Relaxed structures: Co on GaP(110)

The contact is strained to fit the semiconductor's face, in one or more orientations, and the learned potential PET-MAD chose the terminations. DFT then relaxed each cell, with the semiconductor's middle held.

A periodic cell with two interfaces (Co126Ga57P58), relaxed in r2SCAN:
241
Lattice="3.8537 5.45 0 -11.5612 5.45 0 3.654 -2.2667 43.253" pbc="T T T"
Ga -5.781 2.725 0
Ga -1.927 2.725 0
Ga 1.927 2.725 0
P -7.707 4.087 0
P -3.854 4.088 0
P 0 4.088 0
Ga -5.781 8.175 0
P -7.707 9.537 0
Ga 0 0 1.927
P -1.927 1.363 1.927
Ga -7.707 5.45 1.927
Ga -3.854 5.45 1.927
Ga 0 5.45 1.927
P -9.634 6.812 1.927
P -5.781 6.812 1.927
P -1.927 6.812 1.927
Ga -5.781 2.725 3.854
Ga -1.927 2.725 3.854
Ga 1.927 2.725 3.854
P -7.707 4.087 3.854
P -3.854 4.087 3.854
P 0 4.088 3.854
Ga -5.781 8.175 3.854
P -7.707 9.537 3.854
Ga -0.008 -0.008 5.781
P -1.929 1.366 5.782
Ga -7.705 5.453 5.778
Ga -3.847 5.458 5.774
Ga -0.003 5.452 5.776
P -9.642 6.808 5.78
P -5.776 6.821 5.793
P -1.921 6.829 5.797
Ga -1.92 2.722 7.708
Ga 1.901 2.707 7.71
Ga -5.76 2.756 7.726
P -7.697 4.098 7.704
P -3.828 4.112 7.706
P -0.007 4.097 7.702
Ga -5.777 8.19 7.723
P -7.728 9.513 7.697
Ga -0.03 -0.073 9.639
P -1.92 1.339 9.62
P 1.889 1.301 9.61
Ga -7.701 5.486 9.602
Ga -3.817 5.527 9.591
Ga -0.008 5.473 9.614
P -5.767 6.831 9.661
P -1.901 6.875 9.677
Ga 1.859 2.611 11.549
Ga -1.956 2.713 11.521
P -0.014 4.049 11.475
P 3.81 3.953 11.538
P -7.684 4.153 11.519
P -3.804 4.162 11.479
Ga -5.726 2.802 11.625
Ga -5.724 8.179 11.614
P -2.066 1.454 13.521
Ga 3.555 5.199 13.48
P 1.634 1.404 13.605
Ga 0.295 4.941 13.574
Ga -8.196 5.07 13.599
Ga -3.705 4.942 13.655
P -1.637 7.549 13.872
P -5.143 7.669 13.916
Co 0.156 6.954 15.129
Co -3.401 8.212 15.208
Co 1.28 2.922 15.282
Co -2.205 6.029 15.343
Co -5.053 3.643 15.409
Co -4.775 6.031 15.388
Co -1.159 2.17 15.461
Co 3.601 3.629 15.514
Co 1.947 5.271 15.493
Co -8.634 6.611 15.496
Co -5.484 9.388 15.469
Co 0.612 0.483 15.555
Co -2.751 3.788 15.554
Co -6.938 5.006 15.609
Co -0.441 4.454 15.683
P -6.55 7.347 15.737
Co -2.263 1.329 17.394
Co -3.967 2.94 17.448
Co -3.256 5.383 17.407
Co -0.777 6.081 17.413
Co -2.47 7.746 17.413
Co 1.887 0.252 17.49
Co 0.186 2.012 17.454
Co 2.564 2.642 17.456
Co -7.976 4.049 17.508
Co 0.957 4.369 17.518
Co 3.313 5.083 17.47
Co -4.877 7.182 17.488
Co -1.529 3.705 17.6
Co -5.567 4.745 17.554
Co -6.591 8.825 17.602
Co -7.314 6.4 17.664
Co -2.173 6.321 19.416
Co 0.492 0.538 19.539
Co -3.613 1.568 19.516
Co -1.198 2.235 19.507
Co 1.207 2.931 19.549
Co -5.304 3.266 19.476
Co 3.598 3.612 19.543
Co -2.927 3.952 19.503
Co -9.383 4.292 19.549
Co -0.473 4.643 19.527
Co -6.982 4.964 19.55
Co 1.935 5.332 19.521
Co -4.57 5.692 19.502
Co -3.83 8.036 19.495
Co 2.877 1.232 19.574
Co -6.242 7.363 19.573
Co -2.235 1.285 21.505
Co 0.183 1.959 21.508
Co 2.594 2.648 21.547
Co -3.917 2.984 21.53
Co -1.507 3.664 21.494
Co 0.912 4.35 21.509
Co -5.583 4.697 21.544
Co 3.312 5.04 21.509
Co -3.183 5.378 21.529
Co -0.791 6.056 21.498
Co -2.467 7.754 21.511
Co 1.867 0.255 21.558
Co -8.008 3.999 21.571
Co -7.279 6.398 21.56
Co -4.87 7.08 21.577
Co -6.57 8.778 21.55
Co -3.617 1.573 23.539
Co -1.203 2.26 23.537
Co -5.31 3.271 23.533
Co -2.904 3.958 23.52
Co -0.479 4.648 23.538
Co -7.004 4.974 23.542
Co -2.171 6.346 23.527
Co -3.853 8.043 23.541
Co 0.48 0.553 23.591
Co 2.886 1.229 23.578
Co 1.194 2.935 23.579
Co 3.611 3.622 23.578
Co -9.401 4.286 23.599
Co 1.927 5.32 23.553
Co -4.585 5.66 23.551
Co -6.267 7.356 23.581
Co -2.221 1.288 25.486
Co 2.597 2.631 25.527
Co -1.505 3.673 25.493
Co 0.915 4.362 25.549
Co -5.614 4.686 25.541
Co -3.193 5.375 25.549
Co 1.878 0.259 25.562
Co 0.171 1.975 25.559
Co -3.925 2.992 25.562
Co 4.985 3.319 25.587
Co -8.009 3.984 25.614
Co 3.305 5.024 25.57
Co -0.783 6.054 25.559
Co -7.277 6.381 25.605
Co -4.872 7.088 25.627
Co -2.477 7.749 25.568
Co 0.484 0.529 27.54
Co -3.566 1.572 27.539
Co -5.314 3.249 27.548
Co -2.849 3.961 27.51
Co -0.485 4.585 27.53
Co -4.609 5.618 27.497
Co 2.171 -1.193 27.62
Co 2.904 1.246 27.646
Co -1.24 2.253 27.619
Co 1.251 2.934 27.569
Co 3.596 3.61 27.643
Co -7.039 4.953 27.598
Co 1.916 5.355 27.618
Co -2.145 6.354 27.576
Co -6.265 7.342 27.648
Co -3.832 8 27.714
Co 0.181 1.983 29.444
Co -3.203 5.373 29.433
Co -0.654 6.054 29.41
Co 1.845 0.263 29.49
Co -3.855 3.041 29.459
Co 0.917 4.33 29.512
Co 3.29 5.069 29.539
Co 4.964 3.319 29.597
Co -4.87 6.957 29.616
Co -1.48 3.775 29.719
Co -8.045 3.881 29.748
Ga -5.666 4.555 29.661
Co -7.316 6.344 29.653
Co 2.588 2.657 29.765
Co -2.249 1.385 30.028
Co -2.351 7.597 30.057
P 1.397 1.586 31.28
P -4.137 1.96 31.389
P -0.823 2.413 31.374
P 4.027 2.439 31.442
Ga 1.937 -0.869 31.521
Ga -1.918 5.538 31.488
P -3.975 7.831 31.499
Ga 1.871 5.132 31.554
Ga -5.886 6.123 31.716
Ga -4.061 3.19 33.467
Ga -0.344 3.188 33.601
P -2.19 4.638 33.632
P -5.932 4.651 33.586
Ga 3.649 3.105 33.707
P 1.686 4.417 33.716
Ga -3.961 8.662 33.719
P 1.742 -1.028 33.813
P -0.241 1.805 35.51
P -4.056 1.863 35.472
Ga 1.687 5.912 35.546
Ga 1.711 0.491 35.575
P 3.667 1.761 35.601
Ga -5.926 5.913 35.566
Ga -2.107 5.937 35.578
P -4.006 7.28 35.602
P 1.718 -0.898 37.479
Ga -4.042 3.173 37.45
Ga -0.21 3.168 37.458
Ga 3.648 3.188 37.478
P -5.958 4.546 37.479
P -2.116 4.543 37.473
P 1.711 4.541 37.466
Ga -4.048 8.66 37.495
Ga 1.727 0.458 39.399
P -4.053 1.821 39.399
P -0.2 1.821 39.399
P 3.654 1.821 39.399
Ga -5.98 5.908 39.399
Ga -2.127 5.908 39.399
Ga 1.727 5.908 39.399
P -4.053 7.271 39.399
P 1.727 -0.904 41.326
Ga -4.053 3.183 41.326
Ga -0.2 3.183 41.326
Ga 3.654 3.183 41.326
P -5.98 4.546 41.326
P -2.127 4.546 41.326
P 1.727 4.546 41.326
Ga -4.053 8.633 41.326

A periodic cell with two interfaces (Co108Ga52P52), relaxed in r2SCAN:
212
Lattice="3.8537 5.45 0 -11.5612 5.45 0 2.0521 -2.3752 38.6763" pbc="T T T"
Ga -5.781 2.725 0
Ga -1.927 2.725 0
Ga 1.927 2.725 0
P -7.707 4.087 0
P -3.854 4.088 0
P 0 4.088 0
Ga -5.781 8.175 0
P -7.707 9.537 0
Ga 0 0 1.927
P -1.927 1.363 1.927
Ga -7.707 5.45 1.927
Ga -3.854 5.45 1.927
Ga 0 5.45 1.927
P -9.634 6.812 1.927
P -5.781 6.812 1.927
P -1.927 6.812 1.927
Ga -5.781 2.725 3.854
Ga -1.927 2.725 3.854
Ga 1.927 2.725 3.854
P -7.707 4.088 3.854
P -3.854 4.088 3.854
P 0 4.088 3.854
Ga -5.781 8.175 3.854
P -7.707 9.537 3.854
Ga -0.001 0.015 5.781
P -1.901 1.402 5.807
Ga -7.717 5.445 5.764
Ga -3.857 5.445 5.774
Ga 0.035 5.464 5.792
P -9.632 6.829 5.792
P -5.795 6.8 5.767
P -1.914 6.786 5.78
P -7.694 3.973 7.603
Ga -1.886 2.794 7.744
Ga 1.924 2.806 7.678
P -3.863 4.056 7.657
Ga -5.809 8.149 7.695
P -7.708 9.565 7.731
Ga -5.759 2.633 7.752
P 0.031 4.19 7.783
Ga -7.726 5.308 9.482
P -9.608 6.712 9.458
P -5.804 6.661 9.531
Ga -0.125 0.155 9.56
Ga -3.817 5.314 9.65
Ga 0.095 5.692 9.661
P -1.875 1.686 9.799
P -1.979 6.839 9.791
P -7.82 3.862 11.376
Ga -4.23 3.697 11.533
Ga -5.717 7.602 11.632
Ga 2.038 1.773 11.673
Co -2.356 7.878 11.695
P 3.881 4.909 11.845
P 0.469 4.898 11.904
Ga -1.409 2.322 12.636
Co -3.834 1.532 12.925
Co -9.527 4.371 12.905
Co -6.976 5.044 13.081
Co -8.016 8.671 13.113
Co 0.962 3.16 13.181
Co -4.596 5.713 13.164
P -2.316 6.368 13.228
Co 2.082 5.349 13.377
Co 0.457 0.788 13.588
Co -2.976 3.986 13.691
Co -0.798 4.704 13.671
Co -3.92 8.145 13.708
Co -5.334 3.37 13.816
Co -8.713 6.583 13.836
Co -6.264 7.299 13.879
Co -2.568 1.898 15.036
Co -8.297 4.579 15.103
Co -6.839 9.488 15.089
Co -0.183 2.588 15.155
Co 2.31 3.339 15.152
Co -5.894 5.267 15.234
Co -3.504 6.022 15.232
Co -1.11 6.722 15.16
Co -0.823 0.263 15.734
Co 0.631 5.044 15.682
Co 1.559 0.968 15.806
Co -6.596 2.976 15.877
Co -4.128 3.666 15.866
Co -1.789 4.389 15.889
Co -7.557 7.073 15.869
Co -5.131 7.767 15.882
Co -3.735 1.536 17.2
Co -1.366 2.232 17.218
Co 1.06 2.931 17.211
Co 3.497 3.598 17.229
Co -9.531 4.29 17.239
Co -7.13 4.964 17.279
Co -4.695 5.655 17.293
Co -2.284 6.334 17.294
Co 0.355 0.619 17.901
Co -0.552 4.687 17.919
Co 1.818 5.378 17.872
Co -8.787 6.742 17.941
Co -5.379 3.35 17.962
Co -2.975 4.02 17.977
Co -6.361 7.421 17.973
Co -3.956 8.118 17.982
Co -2.549 1.902 19.327
Co -0.143 2.577 19.328
Co 2.268 3.257 19.328
Co -6.891 9.396 19.349
Co -8.336 4.619 19.373
Co -5.918 5.309 19.387
Co -3.504 5.992 19.399
Co -1.09 6.668 19.36
Co -0.838 0.278 20.013
Co 1.581 0.953 20.043
Co 0.631 5.047 20.037
Co -6.593 2.99 20.062
Co -4.188 3.693 20.079
Co -1.775 4.38 20.06
Co -7.583 7.092 20.073
Co -5.191 7.778 20.083
Co -3.754 1.579 21.446
Co -1.35 2.247 21.435
Co 1.077 2.912 21.429
Co 3.442 3.638 21.435
Co -9.566 4.29 21.484
Co -7.141 4.949 21.458
Co -4.727 5.68 21.5
Co -2.302 6.352 21.518
Co 0.355 0.626 22.122
Co -3.984 8.118 22.145
Co 2.797 1.287 22.227
Co -5.392 3.38 22.181
Co -2.983 4.065 22.184
Co -0.585 4.719 22.159
Co 1.796 5.374 22.154
Co -6.43 7.41 22.261
Co -2.586 2.033 23.515
Co -0.123 2.693 23.495
Co 2.25 3.221 23.527
Co 4.603 3.991 23.539
Co -6 5.352 23.543
Co -8.391 4.655 23.561
Co -3.553 6.021 23.637
Co -1.012 6.654 23.598
Co -0.929 0.555 24.198
Co 1.457 0.913 24.239
Co -6.552 2.836 24.195
Co -5.149 7.831 24.219
Co -4.211 3.724 24.296
Co -1.81 4.407 24.292
Co 0.676 4.959 24.353
Co -7.625 7.129 24.594
Co -1.295 2.545 25.574
Ga 3.148 4.077 25.578
Co -3.551 1.575 25.696
Co -9.689 4.321 25.708
Ga -7.211 4.561 25.697
Co -4.893 5.748 25.69
Co -2.252 6.291 25.694
Co 1.022 2.843 25.782
P -5.289 2.862 26.149
P 2.264 0.993 26.29
P -5.974 7.604 26.255
Co -3.118 4.111 26.454
Ga -0.522 4.818 26.643
Co 0.061 0.601 26.71
P -1.994 1.387 27.301
Co -7.375 6.308 27.262
Co 4.315 3.41 27.573
Co 1.949 4.558 27.639
Co -5.561 4.432 27.663
Ga -3.686 6.348 27.675
Co 2.062 -0.205 28.143
Ga 2.439 2.399 28.667
P -0.063 -0.329 28.751
Ga -6.31 2.636 28.929
P 0.14 4.318 28.943
P -7.428 4.852 28.922
Ga -5.382 8.331 28.945
P -3.782 4.357 29.031
Ga -1.812 2.957 29.065
P 2.097 1.724 30.939
Ga 0.094 5.731 30.852
Ga 0.107 0.445 30.999
P -5.709 1.645 30.966
P -1.873 1.703 31.04
Ga -3.745 5.685 31.021
P -5.579 7.185 31.007
Ga -7.517 5.849 31.052
P 0.138 -1.007 32.865
Ga -5.668 3.037 32.887
Ga -1.81 3.074 32.927
Ga 2.047 3.102 32.878
P -7.554 4.437 32.913
P -3.75 4.383 32.948
P 0.105 4.446 32.865
Ga -5.63 8.551 32.912
Ga 0.125 0.35 34.823
P -5.655 1.712 34.823
P -1.802 1.712 34.823
P 2.052 1.712 34.823
Ga -7.582 5.8 34.823
Ga -3.728 5.8 34.823
Ga 0.125 5.8 34.823
P -5.655 7.162 34.823
P 0.125 -1.013 36.749
Ga -5.655 3.075 36.749
Ga -1.802 3.075 36.749
Ga 2.052 3.075 36.749
P -7.582 4.437 36.749
P -3.728 4.437 36.749
P 0.125 4.437 36.749
Ga -5.655 8.525 36.749
